Relaxed surfaces of LiCaPO4 (P63)

Miller indices refer to the conventional cell with roughly a = 7.5 Å, c = 10.0 Å. A slab's termination, or an adsorbate's site, needn't be the most stable one. Unless it was free, the lattice is the bulk crystal's, which may come from another functional.

A (10-11) slab (12 Ca, 12 Li, 48 O and 12 P atoms), relaxed in r2SCAN with the first 34 atoms held:
84
Lattice="7.4873 0 0 3.7436 11.9181 0 0 0 25.7667" pbc="T T F"
O 0.656 1.427 10.93
O 8.671 5.293 10.942
P 7.487 11.882 11.022
O 6.197 5.194 11.096
O 8.777 11.063 11.233
O 6.303 10.964 11.387
Li 2.659 6.454 11.528
Ca 2.052 3.087 11.674
Ca 7.64 8.941 11.835
P 3.744 9.169 11.839
O 3.744 1.253 11.858
Ca 5.588 2.943 11.896
P 7.487 5.335 11.929
O 9.921 8.366 12.09
Li 1.084 0.055 12.208
O 4.959 8.277 12.227
O 3.744 10.465 12.68
O 7.593 4.078 12.816
O 7.487 6.624 12.765
Li 9.635 11.491 12.951
O 3.744 3.424 13.266
O 3.088 5.848 13.303
O 6.272 1.436 13.587
O 1.31 1.347 13.724
P 3.744 4.723 14.108
O 7.487 8.796 14.173
Ca 5.643 7.348 14.293
O 8.275 11.178 14.273
Ca 3.591 1.349 14.353
O 5.187 5.106 14.447
Ca 9.178 7.204 14.515
Li 4.255 10.469 14.526
P 7.487 1.446 14.559
Li 6.976 4.43 14.65
Li 1.945 3.212 7.698
O 6.921 9.508 7.711
O 7.524 6.991 7.855
O 2.588 4.763 8.235
O 5.131 4.691 8.419
P 7.513 8.345 8.515
O 0.25 0.195 8.742
O 8.073 2.724 8.765
Ca 7.334 5.047 8.89
O 8.954 8.772 8.945
Ca 9.529 10.929 9.13
P 3.81 4.873 9.159
Ca 5.59 10.483 9.208
Li 4.326 2.119 9.306
Li 2.99 7.851 9.348
O 3.638 0.253 9.497
P 7.512 1.513 9.531
O 6.001 1.677 9.753
O 3.762 6.242 9.914
O 6.669 8.284 9.854
O 3.716 3.679 10.199
O 3.797 9.499 10.307
Li 5.372 6.978 10.71
O 3.348 8.84 14.994
P 7.425 10.1 14.97
O 5.996 10.626 15.031
O 7.45 2.725 15.407
O 2.956 4.473 15.397
O 7.414 0.195 15.483
O 7.512 6.125 15.664
Li 1.557 3.347 16.299
O 4.9 1.673 16.37
O 7.905 9.865 16.419
O 2.423 1.53 16.494
O 5.1 7.917 16.493
P 3.719 8.537 16.48
Li 6.102 3.125 16.74
Ca 9.456 11.451 16.832
O 2.649 7.532 16.979
Ca 5.619 11.249 17.142
P 7.368 5.668 17.194
O 6.024 4.878 17.284
O 3.673 9.886 17.28
P 3.696 1.703 17.385
O 8.575 4.728 17.465
Ca 3.585 5.24 17.476
Li 8.367 8.183 17.485
O 3.692 2.998 18.145
O 7.384 6.862 18.113
O 3.809 0.367 18.162

A (11-20) slab (18 Ca, 18 Li, 72 O and 18 P atoms), relaxed in r2SCAN with the first 46 atoms held:
126
Lattice="9.9998 0 0 0 12.9684 0 0 0 26.3065" pbc="T T F"
Ca 4.939 9.799 11.101
Ca 4.939 3.05 11.309
Ca 9.939 3.435 11.254
Ca 9.939 9.654 11.462
Li 7.686 6.153 11.558
O 8.142 2.085 11.71
O 4.595 7.131 11.843
O 1.392 1.539 11.863
O 9.595 5.673 11.938
O 6.392 11.613 11.969
Li 2.686 7.7 12.069
O 3.142 12.019 12.366
O 3.142 9.519 12.497
Li 2.686 4.937 12.642
O 6.392 9.379 13.047
Ca 9.939 12.848 13
O 9.595 7.942 13.059
P 1.964 2.161 13.153
O 3.501 2.161 13.153
O 6.089 2.161 13.153
P 7.637 2.161 13.153
O 4.595 5.026 13.248
P 0.132 6.484 13.153
O 1.678 6.484 13.153
P 5.132 6.484 13.153
O 6.677 6.484 13.153
O 1.089 10.807 13.153
P 2.637 10.807 13.153
P 6.964 10.807 13.153
O 8.501 10.807 13.153
Ca 4.939 0.12 13.306
O 1.392 3.59 13.259
Li 7.686 8.031 13.664
O 8.142 3.449 13.809
O 8.142 0.95 13.941
Li 7.686 5.268 14.238
O 1.392 1.356 14.337
O 4.595 7.295 14.369
O 6.392 11.429 14.443
O 9.595 5.837 14.463
O 3.142 10.883 14.596
Li 2.686 6.815 14.749
Ca 4.939 3.314 14.844
Ca 9.939 9.919 14.997
Ca 4.939 9.534 15.053
Ca 9.939 3.17 15.206
Ca 9.987 3.288 8.018
Ca 9.807 9.934 7.955
Li 7.704 12.75 7.986
O 9.528 12.24 8.129
O 4.522 0.519 8.171
O 2.274 3.089 8.22
O 6.409 5.308 8.2
O 1.26 8.104 8.16
O 8.368 8.204 8.187
Li 2.941 1.381 8.348
O 3.256 5.421 8.666
Li 2.765 11.47 9.143
O 9.521 1.501 9.224
P 2.48 4.268 9.22
P 0.119 0.057 9.35
O 1.657 0.103 9.266
O 6.436 2.952 9.299
P 6.906 4.411 9.309
O 8.491 4.414 9.315
P 1.982 8.642 9.408
O 3.486 8.566 9.449
O 6.654 12.937 9.422
O 0.973 4.663 9.458
Ca 9.805 6.564 9.5
Ca 4.955 6.652 9.479
O 6.18 8.665 9.473
P 7.69 8.657 9.496
O 1.485 10.136 9.522
P 5.088 12.956 9.471
O 4.545 11.53 9.701
O 8.278 10.084 9.771
Li 7.545 1.62 9.976
Li 7.671 11.768 10.52
O 2.977 3.82 10.604
O 8.226 7.76 10.626
O 1.346 7.925 10.631
O 4.629 0.855 10.691
O 6.403 5.009 10.663
O 9.626 12.385 10.662
Li 2.708 0.39 11.022
Li 7.708 12.579 15.284
O 4.626 0.584 15.645
O 1.403 7.959 15.644
O 9.628 12.113 15.615
O 6.346 5.044 15.675
O 3.226 5.208 15.68
O 7.977 9.148 15.703
Li 2.671 1.2 15.787
Li 2.545 11.348 16.331
O 3.278 2.884 16.535
O 9.545 1.438 16.605
P 0.088 0.012 16.835
O 6.485 2.832 16.785
O 1.18 4.303 16.834
P 2.69 4.311 16.811
Ca 9.955 6.316 16.827
Ca 4.805 6.404 16.806
O 5.973 8.306 16.849
O 1.654 0.031 16.884
P 6.982 4.326 16.899
O 8.486 4.402 16.857
P 1.906 8.557 16.998
O 3.491 8.555 16.992
O 1.436 10.016 17.007
P 5.119 12.911 16.957
O 6.657 12.865 17.041
P 7.48 8.701 17.086
O 4.521 11.468 17.082
Li 7.765 1.498 17.163
O 8.256 7.547 17.641
Li 7.941 11.587 17.958
O 3.368 4.764 18.119
O 6.259 4.864 18.147
O 1.409 7.66 18.106
O 7.274 9.88 18.087
O 9.522 12.449 18.135
O 4.528 0.728 18.177
Li 2.704 0.219 18.32
Ca 4.988 9.68 18.289
Ca 4.807 3.034 18.351

A (10-11) slab (12 Ca, 12 Li, 48 O and 12 P atoms), relaxed in r2SCAN with the first 34 atoms held:
84
Lattice="7.4873 0 0 3.7436 11.9181 0 0 0 25.5852" pbc="T T F"
P 7.487 3.491 10.706
O 9.941 8.721 10.78
O 1.29 2.673 10.918
O 6.303 2.573 11.071
Li 6.403 9.982 11.213
Ca 5.796 6.615 11.358
Ca 7.64 0.551 11.519
P 3.744 0.778 11.523
O 7.487 4.781 11.543
Ca 9.331 6.471 11.58
P 3.744 8.863 11.613
O 6.177 11.894 11.774
Li 4.828 3.583 11.892
O 8.703 11.805 11.911
O 3.744 2.075 12.364
O 3.744 10.152 12.449
O 3.849 7.606 12.5
Li 2.148 3.101 12.635
O 7.487 6.952 12.951
O 6.832 9.376 12.987
O 2.528 4.964 13.271
O 5.054 4.875 13.408
P 7.487 8.251 13.792
O 7.487 0.405 13.857
O 8.275 2.787 13.958
Ca 7.334 4.877 14.038
Ca 9.387 10.876 13.977
O 8.93 8.634 14.131
Li 4.255 2.079 14.211
P 3.744 4.973 14.243
Ca 5.435 10.732 14.199
Li 3.233 7.958 14.335
O 3.638 0.261 14.637
P 7.487 1.704 14.699
O 7.397 1.201 7.652
O 3.917 10.501 7.718
O 8.819 8.13 8.129
O 6.246 8.439 8.055
Ca 3.664 8.318 8.357
O 3.842 3.658 8.527
O 4.298 6.181 8.526
Li 6 10.309 8.539
P 3.857 11.821 8.458
Ca 2.007 2.265 8.808
Ca 5.592 2.133 8.863
Li 8.078 5.693 8.85
P 7.521 8.369 8.901
O 1.461 0.072 9.213
O 7.374 3.783 9.2
P 3.723 5.011 9.291
O 2.234 5.256 9.634
O 10.236 11.838 9.56
O 7.52 9.725 9.683
O 7.443 7.176 9.946
O 3.837 1.201 10.051
Li 9.067 10.506 10.28
O 4.459 4.902 10.657
O 4.95 8.835 10.671
O 6.059 2.216 14.904
O 3.674 6.25 15.126
O 6.7 8 15.109
O 3.697 3.741 15.225
O 3.856 9.556 15.462
Li 5.278 6.867 15.835
O 0.618 1.378 16.081
O 8.636 5.26 16.124
P 3.792 0.122 16.177
O 6.153 5.196 16.233
Li 2.307 6.746 16.396
Ca 1.929 3.115 16.467
O 8.928 11.481 16.471
O 6.472 11.009 16.655
Ca 5.429 3.087 16.785
O 3.612 1.494 16.9
P 3.747 9.14 16.955
P 7.43 5.267 17.123
Li 4.794 11.756 17.126
Ca 7.126 8.64 17.163
O 9.792 8.575 17.205
O 4.847 8.118 17.271
O 7.481 3.89 17.833
O 3.877 10.378 17.869
Li 9.584 10.571 17.869
O 7.478 6.519 17.964

A (11-22) slab (24 Ca, 24 Li, 96 O and 24 P atoms), relaxed in r2SCAN with the first 67 atoms held:
168
Lattice="12.4922 0 0 0 12.9684 0 0 0 28.4526" pbc="T T F"
O 2.1 11.429 11.721
Li 3.602 8.031 11.873
O 10.807 8.646 11.952
O 4.561 10.807 11.952
O 3.881 3.449 12.262
Li 3.259 5.268 12.332
O 3.802 0.95 12.368
O 5.494 7.942 12.533
Li 9.198 0.331 12.741
O 7.649 1.539 12.653
O 1.339 5.129 12.737
O 11.627 11.51 12.684
Ca 5.804 12.848 12.692
P 12.113 0 12.93
O 9.655 4.399 12.893
P 5.867 6.484 12.93
Ca 11.867 6.605 12.937
Li 2.621 12.637 13.183
O 0.387 8.646 13.503
O 6.633 10.807 13.503
O 10.955 0.811 13.581
O 0.693 2.895 13.601
Li 8.561 7.7 13.592
O 2.895 8.57 13.579
O 4.652 5.837 13.657
O 6.812 3.59 13.77
O 0.858 0 13.856
O 7.104 6.484 13.856
P 7.333 2.161 14.028
P 1.087 4.323 14.028
Li 8.217 4.937 14.051
O 8.748 12.019 14.104
O 8.669 9.519 14.209
Ca 10.945 9.799 14.168
Ca 10.82 3.05 14.335
Ca 4.607 9.919 14.291
P 1.625 8.646 14.431
P 7.872 10.807 14.431
Ca 4.482 3.17 14.457
O 6.166 1.356 14.633
O 10.224 7.131 14.556
O 3.922 12.158 14.632
O 12.349 4.945 14.718
Li 1.358 1.547 14.87
O 8.564 2.161 14.949
O 2.317 4.323 14.949
O 1.637 9.933 15.259
Li 1.015 11.752 15.329
O 1.558 7.434 15.364
O 3.25 1.458 15.529
O 5.405 8.023 15.649
O 9.383 5.026 15.68
Ca 3.56 6.364 15.689
Li 6.955 6.815 15.738
O 11.588 11.613 15.734
P 3.623 0 15.927
Ca 9.623 0.12 15.934
P 9.869 6.484 15.927
O 7.411 10.883 15.889
Li 0.377 6.153 16.18
O 10.635 2.161 16.5
O 4.389 4.323 16.5
Li 6.317 1.216 16.589
O 0.651 2.085 16.576
O 8.711 7.295 16.578
O 10.941 9.379 16.597
O 2.408 12.321 16.653
O 4.971 8.657 7.436
O 11.341 10.859 7.388
O 7.559 8.567 7.951
Ca 2.945 9.323 8.289
Ca 9.333 10.108 8.345
P 6.105 8.711 8.437
P 12.1 11.292 8.616
O 1.097 10.809 8.74
O 2.057 7.373 8.763
O 8.346 12.046 8.782
O 12.133 12.818 8.889
O 5.962 10.022 9.255
Li 5.649 11.831 9.384
O 5.959 7.558 9.508
O 7.813 1.378 9.709
O 9.944 7.86 9.698
O 1.2 5.199 9.763
Ca 7.927 6.537 9.817
O 11.392 10.593 9.83
O 3.663 11.712 9.774
Li 11.597 6.713 9.869
Ca 1.632 0.025 9.963
P 1.772 6.589 10.034
P 8.136 12.896 10.023
Li 10.953 0.873 10.27
Li 4.828 6.376 10.282
O 5.029 2.084 10.52
O 8.802 4.486 10.508
O 2.467 2.13 10.593
O 2.984 9.404 10.614
O 8.962 9.932 10.779
O 6.942 12.245 10.842
Ca 7.023 3.011 10.912
O 3.075 6.485 10.901
O 0.675 7.371 10.859
O 9.41 12.869 10.936
P 9.586 8.552 11.029
P 3.354 10.847 11.001
O 10.82 3.005 11.135
Ca 0.648 3.479 11.057
Ca 0.511 9.646 11.126
Li 10.312 11.283 11.145
O 11.047 5.474 11.151
Ca 6.676 9.686 11.324
P 3.791 2.166 11.393
P 10.059 4.313 11.385
O 12.486 0.647 11.592
O 6.149 5.696 11.631
O 8.461 7.725 11.698
O 11.066 6.494 16.916
O 4.82 12.966 16.918
Ca 8.533 3.289 16.969
O 4.66 9.999 17.003
P 11.407 10.8 17.023
Ca 2.27 3.514 17.072
O 6.598 5.389 17.097
P 5.204 8.558 17.085
Li 6.006 11.413 17.058
Ca 8.516 9.72 17.337
P 11.856 2.201 17.422
Ca 2.226 9.442 17.363
O 7.99 0.792 17.542
P 5.534 4.378 17.528
O 1.69 5.655 17.559
Li 11.83 8.04 17.626
O 6.187 2.989 17.652
O 4.034 7.723 17.687
O 10.208 11.416 17.792
O 6.489 8.418 17.936
O 0.2 10.804 17.884
O 11.902 3.495 18.207
Li 11.131 5.191 18.278
O 11.757 1.006 18.417
Ca 1.218 12.923 18.365
O 1.035 7.863 18.515
Ca 7.822 6.529 18.608
O 7.413 11.513 18.559
O 9.232 4.627 18.686
Li 4.627 0.136 18.785
P 7.641 0.025 18.87
O 4.995 4.774 18.939
P 1.337 6.387 18.894
Li 10.385 12.794 19.032
Li 4.138 6.584 19.087
O 2.164 3.21 19.297
O 6.324 0.611 19.449
O 3.008 0.83 19.503
O 0.079 5.767 19.528
O 8.803 0.298 19.856
O 2.531 6.235 19.856
Ca 5.853 2.698 20.016
Li 3.326 4.517 20.063
P 9 4.413 20.231
P 2.595 2.092 20.317
O 7.907 3.319 20.401
Ca 0.004 3.647 20.373
Li 9.121 1.924 20.732
O 8.517 5.773 20.704
O 10.256 3.772 20.849
O 3.818 2.706 21.021
O 1.354 1.848 21.157

A (20-21) slab (24 Ca, 24 Li, 96 O and 24 P atoms), relaxed in r2SCAN with the first 84 atoms held:
168
Lattice="7.4873 0 0 3.7436 21.0246 0 0 0 29.4658" pbc="T T F"
Ca 5.588 6.396 11.655
O 8.275 14.965 11.821
O 5.033 2.556 11.998
O 3.744 18.621 12.008
O 3.744 4.754 12.056
O 2.56 2.499 12.172
Li 4.255 14.347 12.248
O 7.593 7.73 12.25
O 3.088 9.566 12.262
O 7.487 12.638 12.34
Li 5.339 19.478 12.633
Li 1.084 3.687 12.704
Ca 5.643 11.271 12.83
P 7.487 14.11 12.817
O 3.649 16.19 12.752
O 3.744 7.215 12.854
O 6.044 14.615 12.901
Ca 3.897 0.662 13.128
P 7.487 0.882 13.073
Ca 9.178 11.189 13.082
O 3.638 12.701 13.131
O 8.671 17.931 13.209
P 3.744 8.688 13.331
O 6.197 17.875 13.384
O 6.177 0.172 13.523
O 7.487 2.352 13.55
Li 5.892 3.414 13.546
Li 10.146 19.205 13.475
O 5.187 9.145 13.56
O 1.216 0.122 13.679
O 6.272 5.378 13.678
O 1.31 5.327 13.834
Li 6.976 8.545 13.931
O 8.143 14.194 14.198
P 7.487 18.227 14.152
Ca 3.591 5.492 14.441
Ca 9.54 15.99 14.487
P 7.487 5.639 14.615
O 2.956 8.795 14.64
O 7.582 10.334 14.604
O 7.487 19.689 14.626
P 3.744 12.804 14.666
Ca 5.588 15.908 14.739
O 4.531 3.453 14.905
O 7.487 7.109 15.092
O 5.033 12.068 15.082
O 3.744 14.266 15.14
Li 0.511 2.834 15.332
O 2.56 12.012 15.256
O 7.593 17.242 15.334
O 10.575 19.078 15.346
O 3.744 1.126 15.424
Li 1.595 7.966 15.717
O 7.393 4.678 15.836
Li 8.572 13.199 15.788
P 3.744 2.598 15.901
O 3.744 16.728 15.938
Ca 5.643 20.783 15.914
O 2.3 3.103 15.985
O 7.381 1.188 16.215
Ca 3.897 10.174 16.212
P 7.487 10.395 16.157
Ca 9.178 20.701 16.166
O 4.928 6.419 16.293
P 3.744 18.2 16.415
O 2.454 6.363 16.468
Li 6.403 7.693 16.559
O 6.177 9.684 16.607
O 7.487 11.865 16.634
Li 5.892 12.926 16.63
O 5.187 18.657 16.644
O 8.703 9.634 16.763
O 6.272 14.89 16.762
O 8.797 14.84 16.918
Li 6.976 18.057 17.015
P 3.744 6.715 17.236
O 4.399 2.682 17.282
Ca 3.591 15.005 17.525
Ca 5.796 4.478 17.571
O 3.744 8.177 17.71
P 7.487 15.151 17.699
O 10.443 18.307 17.724
O 7.582 19.846 17.688
P 7.487 1.292 17.75
O 2.645 7.187 7.663
O 5.255 7.293 7.907
Ca 7.868 7.26 7.986
P 3.868 7.537 8.53
O 3.809 12.284 8.509
O 8.104 5.292 8.786
O 3.691 8.983 9.026
O 3.55 0.269 9.22
Li 4.35 4.886 9.2
O 7.618 2.854 9.367
Li 5.02 9.916 9.68
P 7.489 4.341 9.8
O 3.791 6.585 9.825
O 7.724 18.807 9.921
O 3.627 3.179 10.029
O 6.004 4.655 10.043
O 8.481 8.429 10.023
P 3.719 12.393 9.986
Ca 5.762 1.668 10.071
Ca 1.831 1.495 10.178
Ca 7.686 11.991 10.19
Li 2.573 9.649 10.292
P 7.592 20.269 10.322
O 6.008 8.538 10.53
O 2.384 11.645 10.517
O 5.013 11.656 10.628
O 3.643 13.809 10.571
O 10.056 16.968 10.621
Li 9.863 15.119 10.68
Li 9.752 18.917 10.665
O 5.124 16.847 10.831
O 8.954 20.669 10.951
O 8.224 4.577 11.14
P 7.401 8.723 11.087
Ca 2.066 6.417 11.264
Ca 7.275 17.074 11.252
O 6.523 20.474 11.44
O 7.579 0.907 11.539
P 3.813 17.154 11.53
P 3.74 3.301 11.557
O 7.559 10.194 11.586
Ca 1.523 4.521 17.563
O 1.286 0.599 18.222
O 7.428 2.769 18.173
O 7.342 7.816 18.246
O 7.436 16.612 18.205
Li 7.958 12.341 18.344
O 4.722 12.923 18.306
O 6.319 0.463 18.355
O 3.8 5.714 18.439
Li 4.744 1.422 18.672
O 3.763 10.591 18.695
O 2.291 12.653 18.737
Li 9.051 17.392 18.804
O 7.439 14.199 18.936
O 7.383 5.397 18.959
Ca 1.659 9.28 18.967
Ca 5.697 9.198 19.079
P 3.668 12.081 19.055
P 7.522 19.857 19.243
O 7.323 10.831 19.284
O 4.929 15.86 19.408
Li 6.086 17.386 19.392
P 7.447 6.851 19.472
O 9.94 15.812 19.526
Ca 3.473 19.495 19.5
O 6.116 19.322 19.681
O 3.863 0.282 19.774
Li 2.096 0.418 19.819
O 8.668 19.003 19.799
Li 3.058 6.39 20.021
O 1.391 7.117 20.033
Ca 5.67 13.852 20.339
O 6.283 7.244 20.366
P 3.724 16.159 20.37
O 3.907 12.301 20.576
Ca 9.303 13.845 20.617
P 7.446 11.001 20.848
O 3.766 17.607 20.783
O 8.767 10.344 21.203
O 7.447 12.534 21.184
O 6.145 10.366 21.377
O 3.785 15.068 21.458
Li 4.487 10.96 21.726
